Relaxed surfaces of YClTl2Sb4O12 (P-31c)

Miller indices refer to the conventional cell with roughly a = 5.3 Å, c = 26.5 Å. A slab's termination, or an adsorbate's site, needn't be the most stable one. Unless it was free, the lattice is the bulk crystal's, which may come from another functional.

A (11-23) slab (10 Cl, 120 O, 40 Sb, 20 Tl and 10 Y atoms), relaxed in r2SCAN+rVV10 with the first 96 atoms held:
200
Lattice="9.1086 0 0 -4.5543 27.664 0 0 0 30.2184" pbc="T T F"
O 1.389 9.381 12.338
O 4.679 9.383 12.346
O 0.185 11.671 12.397
O 5.895 11.667 12.384
Cl 4.554 14.957 12.435
Sb 0 24.431 12.36
Sb 3.036 24.406 12.368
Sb 0 5.482 12.511
Sb 6.072 5.508 12.503
O -0.185 18.243 12.474
O 3.213 18.246 12.487
O -1.389 20.533 12.533
O 4.43 20.53 12.525
O 3.028 11.758 12.691
O 1.513 20.594 12.74
Tl -1.518 13.832 12.77
Y -3.036 22.06 13.066
Tl 3.036 2.624 13.361
O 7.583 4.698 13.441
O 1.513 23.526 13.391
Sb 1.518 10.948 13.628
Sb 4.554 10.974 13.62
O -1.389 23.587 13.598
O 4.43 23.59 13.606
O 3.213 25.874 13.644
Cl 0 1.5 13.696
O 1.341 4.789 13.747
O 4.739 4.785 13.734
O -0.185 25.878 13.657
O 0.125 7.073 13.786
O 5.943 7.076 13.793
Sb 0 19.689 13.771
Sb 3.036 19.715 13.763
Tl 6.072 0.375 14.03
O 3.041 7.137 14
O -3.028 25.965 13.951
Y 7.591 8.603 14.326
Tl 6.072 16.831 14.621
O 3.041 10.069 14.651
O 1.526 18.905 14.701
O 0.125 10.133 14.866
O 5.943 10.13 14.858
O 1.341 12.417 14.904
O 4.739 12.421 14.917
Sb -1.518 25.155 14.888
Sb 4.554 25.181 14.88
Sb 4.554 6.232 15.031
Sb 1.518 6.258 15.023
Cl 0 15.706 14.956
O -1.341 18.996 15.008
O 4.369 18.992 14.994
O -0.125 21.28 15.046
O 3.166 21.283 15.053
O -1.526 12.508 15.211
Tl 3.036 14.582 15.29
O -3.041 21.344 15.26
Y 1.518 22.81 15.586
Tl 7.591 3.374 15.881
O -3.041 24.276 15.911
O 3.028 5.448 15.961
Sb 0 11.724 16.141
Sb 6.072 11.698 16.148
O -0.125 24.339 16.126
O 3.166 24.337 16.118
Cl 4.554 2.249 16.216
O -1.341 26.623 16.164
O 4.369 26.627 16.177
O 0.185 5.535 16.255
O 5.895 5.539 16.268
O 1.389 7.825 16.314
O 4.679 7.823 16.306
Sb 4.554 20.439 16.291
Sb -1.518 20.464 16.284
O 7.595 7.887 16.521
O 1.526 26.715 16.471
Tl 1.518 1.125 16.55
Y 3.036 9.353 16.846
Tl 1.518 17.581 17.141
O -1.513 10.818 17.171
O -3.028 19.655 17.221
O 1.389 10.88 17.378
O 4.679 10.882 17.386
O 0.185 13.17 17.437
O 5.895 13.166 17.424
Sb 0 25.93 17.401
Sb 3.036 25.905 17.408
Sb 6.072 7.007 17.544
Cl 4.554 16.456 17.476
O -0.185 19.742 17.515
O 3.213 19.746 17.528
Sb 0 6.982 17.551
O -1.389 22.032 17.574
O 4.43 22.03 17.566
O 3.028 13.258 17.731
Tl -1.518 15.332 17.811
O 1.513 22.094 17.781
O 3.044 10.514 7.685
Sb 1.505 9.492 8.412
Sb 4.57 9.478 8.412
Tl 1.534 24.85 8.384
O 3.235 23.038 8.63
O -0.098 22.908 8.694
O 0.117 5.641 8.803
O 5.938 5.66 8.791
O -2.991 23.998 8.818
O 3.025 5.914 8.959
Cl -0.138 1.095 9.448
Y 7.595 7.072 9.414
O 3.037 8.656 9.531
O 1.267 10.893 9.797
O 4.815 10.885 9.796
Sb 1.512 5.049 9.887
Sb 4.547 5.069 9.882
Sb -1.452 23.384 9.884
Sb 4.546 23.443 9.884
O 0.037 8.566 9.975
O 6.036 8.559 9.981
O -0.132 19.796 10.069
O 3.159 19.78 10.082
O -1.519 11.033 10.195
Tl 3.116 12.735 10.229
O -3.039 19.864 10.179
O 3.037 3.842 10.4
Y 1.509 21.219 10.463
O -3.024 22.573 10.885
O -1.266 25.023 10.941
O 4.351 25.041 10.991
Cl 5.199 0.874 11.11
O 5.806 4.09 11.147
Sb -0.021 10.185 11.092
Sb 6.1 10.172 11.099
O 0.283 4.057 11.168
Sb -1.488 19.122 11.184
Sb 4.528 19.104 11.182
Tl 7.566 2.221 11.306
O -0.17 22.723 11.321
O 3.22 22.734 11.277
O 1.447 6.341 11.374
O 4.619 6.356 11.371
O 1.528 25.138 11.356
O 7.597 6.354 11.505
Tl -2.896 27.26 11.467
Y 3.033 8 11.742
O 6.083 17.985 11.837
O -1.512 9.364 12.218
Tl 1.676 16.052 12.413
Y -3.036 23.505 17.984
Tl 2.948 4.356 18.423
O 1.514 25.051 18.433
Cl -0.081 2.798 18.516
O 7.583 6.2 18.504
O -1.486 25.061 18.494
O 4.528 25.069 18.505
O 0.176 8.594 18.676
O 5.886 8.616 18.664
Sb 1.483 12.427 18.792
Sb 4.596 12.454 18.788
Sb -0.004 21.233 18.814
Sb 3.041 21.247 18.809
O -0.312 27.32 18.777
O 3.331 27.314 18.767
Tl 6.226 1.762 18.89
O 1.311 6.304 18.896
O 4.774 6.306 18.896
O 3.035 8.759 19.062
Y -1.523 10.229 19.38
O -3.028 27.546 19.536
O 3.048 11.611 19.68
Tl 5.935 18.147 19.682
O 0.157 11.432 19.767
O 5.933 11.465 19.757
O 4.784 14.085 19.834
O 1.525 20.559 19.842
O -0.186 22.954 19.805
O 3.242 22.956 19.809
O 1.299 14.045 19.858
Sb 1.495 7.901 20.049
Sb 4.583 7.901 20.045
Tl 3.028 15.242 20.044
Cl 1.276 17.205 19.998
Sb -1.514 26.317 20.013
Sb 4.556 26.338 20.016
O 4.298 20.627 20.238
O -3.024 22.971 20.166
O -1.239 20.63 20.26
Y 1.522 24.22 20.88
O -3.038 25.491 20.978
O 3.041 7.213 21.06
O -0.153 25.665 21.12
O 3.189 25.687 21.115
O 5.872 8.194 21.341
Sb -1.463 22.287 21.258
Sb 4.533 22.277 21.252
O 0.218 8.172 21.361
Tl 7.596 6.485 21.575
Cl 4.262 16.785 21.662
O -3.02 21.823 22.388
O -0.036 22.717 22.395
O 3.111 22.699 22.397
Tl 1.551 20.586 22.597

A (10-10) slab (6 Cl, 72 O, 24 Sb, 12 Tl and 6 Y atoms), relaxed in r2SCAN+rVV10 with the first 54 atoms held:
120
Lattice="5.2589 0 0 0 26.5155 0 0 0 28.9629" pbc="T T F"
O 0.974 3.138 12.019
O 4.285 10.119 12.019
O 4.305 5.317 12.08
O 0.954 7.941 12.08
Cl 2.629 0 12.204
Sb 2.629 4.155 12.204
Sb 2.629 9.102 12.204
Cl 2.629 13.258 12.204
Sb 2.629 17.413 12.204
Sb 2.629 22.36 12.204
O 4.305 18.574 12.329
O 0.954 21.199 12.329
O 0.974 16.396 12.389
O 4.285 23.377 12.389
O 3.617 16.396 13.545
O 1.642 23.377 13.545
O 1.684 18.574 13.593
O 3.575 21.199 13.593
Tl 0 1.173 13.722
O 3.297 3.138 13.73
O 1.9 5.317 13.718
Y 0 6.629 13.722
O 3.359 7.941 13.718
O 1.962 10.119 13.73
Tl 0 12.085 13.722
Sb 0 17.44 13.722
Sb 0 22.334 13.722
Sb 2.629 4.182 15.241
Sb 2.629 9.076 15.241
Tl 2.629 14.431 15.241
O 0.668 16.396 15.233
O 4.529 18.574 15.245
Y 2.629 19.887 15.241
O 0.73 21.199 15.245
O 4.591 23.377 15.233
Tl 2.629 25.342 15.241
O 0.988 3.138 15.417
O 4.313 5.317 15.37
O 0.946 7.941 15.37
O 4.271 10.119 15.417
O 3.603 3.138 16.574
O 1.676 5.317 16.634
O 3.583 7.941 16.634
O 1.655 10.119 16.574
Cl 0 0 16.759
Sb 0 4.155 16.759
Sb 0 9.102 16.759
Cl 0 13.258 16.759
Sb 0 17.413 16.759
Sb 0 22.36 16.759
O 3.603 16.396 16.944
O 1.676 18.574 16.883
O 3.583 21.199 16.883
O 1.655 23.377 16.944
Sb 4.997 17.779 7.522
Sb 5.251 22.547 7.466
O 3.289 16.686 7.735
O 3.513 21.554 7.784
O 1.6 23.914 8.099
O 1.243 19.012 8.409
Cl 2.276 13.252 8.462
O 0.703 16.542 8.818
O 4.284 23.739 8.841
O 0.87 21.61 9.025
Sb 2.37 17.603 9.146
O 4.023 18.734 9.074
Sb 2.63 22.575 9.144
O 0.708 2.943 9.286
O 4.356 5.369 9.261
O 0.88 7.957 9.284
O 4.513 10.366 9.304
Y 2.596 6.655 9.448
Tl 0.545 25.137 9.719
Tl 3.226 11.806 10.129
Tl 5.164 14.843 10.303
Tl 1.468 1.353 10.41
Y 0.085 19.91 10.384
Sb 5.169 4.221 10.53
Sb 0.038 9.107 10.54
O 3.113 16.411 10.596
O 3.333 21.369 10.621
O 2.006 23.574 10.747
O 1.649 5.27 10.819
O 3.585 7.994 10.812
O 3.581 3.046 10.898
O 1.665 10.23 10.918
O 1.822 18.597 10.865
O 4.294 23.488 18.045
O 4.451 5.339 18.098
O 0.952 16.304 18.064
O 4.279 18.527 18.144
O 4.636 10.316 18.216
O 0.955 21.252 18.151
O 0.703 8.112 18.342
O 0.484 3.153 18.367
Sb 2.539 17.479 18.433
Sb 2.667 22.365 18.423
Y 2.714 6.653 18.579
Tl 4.097 14.611 18.552
Tl 2.535 1.585 18.66
Tl 0.596 25.064 18.834
Tl 3.175 11.879 19.244
Y 5.225 19.912 19.515
O 3.337 16.201 19.676
O 1.727 18.626 19.702
O 3.509 21.214 19.679
O 1.884 23.624 19.659
Sb 5 4.345 19.817
Sb 0 9.317 19.819
O 1.394 5.476 19.889
O 3.5 8.353 19.938
O 3.333 3.285 20.145
O 1.655 10.481 20.122
Cl 4.905 26.509 20.501
O 3.872 5.754 20.554
O 4.229 10.656 20.864
O 0.66 3.428 21.228
O 0.884 8.296 21.179
Sb 2.367 4.521 21.441
Sb 2.621 9.29 21.497
